Relaxed surfaces of SrSn2P2 (R-3m)

Miller indices refer to the conventional cell with roughly a = 4.1 Å, c = 26.8 Å. A slab's termination, or an adsorbate's site, needn't be the most stable one. Unless it was free, the lattice is the bulk crystal's, which may come from another functional.

A (0001) slab (4 P, 4 Sn and 2 Sr atoms), relaxed in r2SCAN:
10
Lattice="4.126 0 0 -2.063 3.5732 0 0 0 30.7986" pbc="T T F"
Sn 0 0 7.672
P 2.063 1.191 9.026
Sr 0 2.382 10.969
P 0 0 12.918
Sn 2.063 1.191 14.223
Sn 0 2.382 16.576
P 0 0 17.881
Sr 2.063 1.191 19.83
P 0 2.382 21.773
Sn 0 0 23.127
